Relaxed structures from a DFT study of InP (F-43m); in shear on (111) along [-1-12]

They can include metastable forms, forms that only their symmetry keeps from distorting, and reference structures, such as a clean host or a free molecule. Many lattices were held, and may come from another functional.

The crystal (InP), relaxed in r2SCAN with its shear strain held at 1.4% and its other strains free:
{"group": "Cm", "cell": {"a": 7.247, "b": 4.168, "c": 4.152, "beta": 124.78}, "sites": [["In", "2a", 0.4997, 0.5, 0], ["P", "2a", 0.2503, 0, 0.75]]}

The crystal (InP), relaxed in r2SCAN with its shear strain held at 3.5% and its other strains free:
{"group": "Cm", "cell": {"a": 7.266, "b": 4.156, "c": 4.115, "beta": 124.03}, "sites": [["In", "2a", 0.4992, 0.5, 0.0002], ["P", "2a", 0.2508, 0, 0.7498]]}

The crystal (InP), relaxed in r2SCAN with its shear strain held at 7% and its other strains free:
{"group": "Cm", "cell": {"a": 7.288, "b": 4.136, "c": 4.055, "beta": 122.7}, "sites": [["In", "2a", 0.4985, 0.5, 0.0009], ["P", "2a", 0.2515, 0, 0.7491]]}

The crystal (InP), relaxed in r2SCAN with its shear strain held at 10.5% and its other strains free:
{"group": "Cm", "cell": {"a": 7.3, "b": 4.12, "c": 3.997, "beta": 121.28}, "sites": [["In", "2a", 0.4976, 0.5, 0.0019], ["P", "2a", 0.2524, 0, 0.7481]]}

The crystal (InP), relaxed in r2SCAN with its shear strain held at 14% and its other strains free:
{"group": "Cm", "cell": {"a": 7.299, "b": 4.105, "c": 3.942, "beta": 119.74}, "sites": [["In", "2a", 0.4967, 0.5, 0.0035], ["P", "2a", 0.2533, 0, 0.7465]]}

The crystal (InP), relaxed in r2SCAN with its shear strain held at 17.5% and its other strains free:
{"group": "Cm", "cell": {"a": 7.284, "b": 4.093, "c": 3.891, "beta": 118.07}, "sites": [["In", "2a", 0.4958, 0.5, 0.0056], ["P", "2a", 0.2542, 0, 0.7444]]}

The crystal (InP), relaxed in r2SCAN with its shear strain held at 21% and its other strains free:
{"group": "Cm", "cell": {"a": 7.254, "b": 4.083, "c": 3.845, "beta": 116.27}, "sites": [["In", "2a", 0.4947, 0.5, 0.0083], ["P", "2a", 0.2553, 0, 0.7417]]}

The crystal (InP), relaxed in r2SCAN with its shear strain held at 24.5% and its other strains free:
{"group": "Cm", "cell": {"a": 7.214, "b": 4.076, "c": 3.803, "beta": 114.37}, "sites": [["In", "2a", 0.4933, 0.5, 0.0112], ["P", "2a", 0.2567, 0, 0.7388]]}

The crystal (InP), relaxed in r2SCAN with its shear strain held at 28% and its other strains free:
{"group": "Cm", "cell": {"a": 7.168, "b": 4.073, "c": 3.766, "beta": 112.39}, "sites": [["In", "2a", 0.4914, 0.5, 0.0141], ["P", "2a", 0.2586, 0, 0.7359]]}

The crystal (InP), relaxed in r2SCAN with its shear strain held at 31.5% and its other strains free:
{"group": "Cm", "cell": {"a": 7.117, "b": 4.07, "c": 3.731, "beta": 110.36}, "sites": [["In", "2a", 0.4893, 0.5, 0.0172], ["P", "2a", 0.2607, 0, 0.7328]]}

The crystal (InP), relaxed in r2SCAN with its shear strain held at 38.5% and its other strains free:
{"group": "Cm", "cell": {"a": 7.032, "b": 4.066, "c": 3.671, "beta": 106.31}, "sites": [["In", "2a", 0.0159, 0, 0.9778], ["P", "2a", 0.2341, 0.5, 0.2722]]}

The crystal (InP), relaxed in r2SCAN with its shear strain held at 36.75% and its other strains free:
{"group": "Cm", "cell": {"a": 7.051, "b": 4.067, "c": 3.685, "beta": 107.32}, "sites": [["In", "2a", 0.4855, 0.5, 0.0211], ["P", "2a", 0.2645, 0, 0.7289]]}

The crystal (InP), relaxed in r2SCAN with its shear strain held at 35% and its other strains free:
{"group": "Cm", "cell": {"a": 7.072, "b": 4.067, "c": 3.7, "beta": 108.33}, "sites": [["In", "2a", 0.4869, 0.5, 0.02], ["P", "2a", 0.2631, 0, 0.73]]}

The crystal (InP), relaxed in PBEsol with its shear strain held at 1.4% and its other strains free:
{"group": "Cm", "cell": {"a": 7.214, "b": 4.148, "c": 4.132, "beta": 124.78}, "sites": [["In", "2a", 0.4997, 0.5, 0], ["P", "2a", 0.2503, 0, 0.75]]}

The crystal (InP), relaxed in PBEsol with its shear strain held at 3.5% and its other strains free:
{"group": "Cm", "cell": {"a": 7.231, "b": 4.136, "c": 4.096, "beta": 124.01}, "sites": [["In", "2a", 0.4992, 0.5, 0.0003], ["P", "2a", 0.2508, 0, 0.7497]]}

The crystal (InP), relaxed in PBEsol with its shear strain held at 7% and its other strains free:
{"group": "Cm", "cell": {"a": 7.255, "b": 4.118, "c": 4.036, "beta": 122.7}, "sites": [["In", "2a", 0.4983, 0.5, 0.0008], ["P", "2a", 0.2517, 0, 0.7492]]}

The crystal (InP), relaxed in PBEsol with its shear strain held at 10.5% and its other strains free:
{"group": "Cm", "cell": {"a": 7.267, "b": 4.101, "c": 3.978, "beta": 121.29}, "sites": [["In", "2a", 0.4975, 0.5, 0.0019], ["P", "2a", 0.2525, 0, 0.7481]]}

The crystal (InP), relaxed in PBEsol with its shear strain held at 14% and its other strains free:
{"group": "Cm", "cell": {"a": 7.264, "b": 4.087, "c": 3.923, "beta": 119.74}, "sites": [["In", "2a", 0.4966, 0.5, 0.0035], ["P", "2a", 0.2534, 0, 0.7465]]}

The crystal (InP), relaxed in PBEsol with its shear strain held at 17.5% and its other strains free:
{"group": "Cm", "cell": {"a": 7.248, "b": 4.075, "c": 3.871, "beta": 118.08}, "sites": [["In", "2a", 0.4956, 0.5, 0.0058], ["P", "2a", 0.2544, 0, 0.7442]]}

The crystal (InP), relaxed in PBEsol with its shear strain held at 21% and its other strains free:
{"group": "Cm", "cell": {"a": 7.218, "b": 4.067, "c": 3.824, "beta": 116.28}, "sites": [["In", "2a", 0.4944, 0.5, 0.0085], ["P", "2a", 0.2556, 0, 0.7415]]}

The crystal (InP), relaxed in PBEsol with its shear strain held at 24.5% and its other strains free:
{"group": "Cm", "cell": {"a": 7.177, "b": 4.062, "c": 3.779, "beta": 114.39}, "sites": [["In", "2a", 0.4927, 0.5, 0.0115], ["P", "2a", 0.2573, 0, 0.7385]]}

The crystal (InP), relaxed in PBEsol with its shear strain held at 28% and its other strains free:
{"group": "Cm", "cell": {"a": 7.128, "b": 4.058, "c": 3.738, "beta": 112.42}, "sites": [["In", "2a", 0.4909, 0.5, 0.015], ["P", "2a", 0.2591, 0, 0.735]]}

The crystal (InP), relaxed in PBEsol with its shear strain held at 35% and its other strains free:
{"group": "Cm", "cell": {"a": 7.036, "b": 4.055, "c": 3.657, "beta": 108.45}, "sites": [["In", "2a", 0.486, 0.5, 0.0215], ["P", "2a", 0.264, 0, 0.7285]]}

The crystal (InP), relaxed in PBEsol with its shear strain held at 31.5% and its other strains free:
{"group": "Cm", "cell": {"a": 7.08, "b": 4.056, "c": 3.698, "beta": 110.43}, "sites": [["In", "2a", 0.4887, 0.5, 0.0184], ["P", "2a", 0.2613, 0, 0.7316]]}

The crystal (InP), relaxed in RPBE with its shear strain held at 1.4% and its other strains free:
{"group": "Cm", "cell": {"a": 7.383, "b": 4.246, "c": 4.229, "beta": 124.78}, "sites": [["In", "2a", 0.4997, 0.5, 0], ["P", "2a", 0.2503, 0, 0.75]]}

The crystal (InP), relaxed in RPBE with its shear strain held at 3.5% and its other strains free:
{"group": "Cm", "cell": {"a": 7.399, "b": 4.234, "c": 4.192, "beta": 124.01}, "sites": [["In", "2a", 0.4993, 0.5, 0.0003], ["P", "2a", 0.2507, 0, 0.7497]]}

The crystal (InP), relaxed in RPBE with its shear strain held at 7% and its other strains free:
{"group": "Cm", "cell": {"a": 7.422, "b": 4.217, "c": 4.131, "beta": 122.69}, "sites": [["In", "2a", 0.4985, 0.5, 0.0007], ["P", "2a", 0.2515, 0, 0.7493]]}

The crystal (InP), relaxed in RPBE with its shear strain held at 10.5% and its other strains free:
{"group": "Cm", "cell": {"a": 7.433, "b": 4.201, "c": 4.072, "beta": 121.26}, "sites": [["In", "2a", 0.4977, 0.5, 0.0017], ["P", "2a", 0.2523, 0, 0.7483]]}

The crystal (InP), relaxed in RPBE with its shear strain held at 14% and its other strains free:
{"group": "Cm", "cell": {"a": 7.432, "b": 4.187, "c": 4.016, "beta": 119.72}, "sites": [["In", "2a", 0.4969, 0.5, 0.0031], ["P", "2a", 0.2531, 0, 0.7469]]}

The crystal (InP), relaxed in RPBE with its shear strain held at 17.5% and its other strains free:
{"group": "Cm", "cell": {"a": 7.418, "b": 4.176, "c": 3.965, "beta": 118.05}, "sites": [["In", "2a", 0.496, 0.5, 0.005], ["P", "2a", 0.254, 0, 0.745]]}

The crystal (InP), relaxed in RPBE with its shear strain held at 21% and its other strains free:
{"group": "Cm", "cell": {"a": 7.39, "b": 4.167, "c": 3.919, "beta": 116.26}, "sites": [["In", "2a", 0.4948, 0.5, 0.0072], ["P", "2a", 0.2552, 0, 0.7428]]}

The crystal (InP), relaxed in RPBE with its shear strain held at 24.5% and its other strains free:
{"group": "Cm", "cell": {"a": 7.349, "b": 4.163, "c": 3.878, "beta": 114.35}, "sites": [["In", "2a", 0.4933, 0.5, 0.0097], ["P", "2a", 0.2567, 0, 0.7403]]}

The crystal (InP), relaxed in RPBE with its shear strain held at 28% and its other strains free:
{"group": "Cm", "cell": {"a": 7.302, "b": 4.162, "c": 3.841, "beta": 112.36}, "sites": [["In", "2a", 0.4913, 0.5, 0.0122], ["P", "2a", 0.2587, 0, 0.7378]]}

The crystal (InP), relaxed in RPBE with its shear strain held at 35% and its other strains free:
{"group": "Cm", "cell": {"a": 7.217, "b": 4.163, "c": 3.775, "beta": 108.38}, "sites": [["In", "2a", 0.4863, 0.5, 0.016], ["P", "2a", 0.2637, 0, 0.734]]}

The crystal (InP), relaxed in RPBE with its shear strain held at 38.5% and its other strains free:
{"group": "Cm", "cell": {"a": 7.191, "b": 4.162, "c": 3.746, "beta": 106.43}, "sites": [["In", "2a", 0.0166, 0, 0.9833], ["P", "2a", 0.2334, 0.5, 0.2667]]}

The crystal (InP), relaxed in RPBE with its shear strain held at 31.5% and its other strains free:
{"group": "Cm", "cell": {"a": 7.261, "b": 4.161, "c": 3.806, "beta": 110.39}, "sites": [["In", "2a", 0.489, 0.5, 0.0141], ["P", "2a", 0.261, 0, 0.7359]]}
